Relaxed crystal structures

Ti2Al (I4/mcm), relaxed in r2SCAN:
{"group": "I4/mcm", "cell": {"a": 6.381, "c": 5.119}, "sites": [["Ti", "8h", 0.1507, 0.6507, 0], ["Al", "4a", 0, 0, 0.25]]}
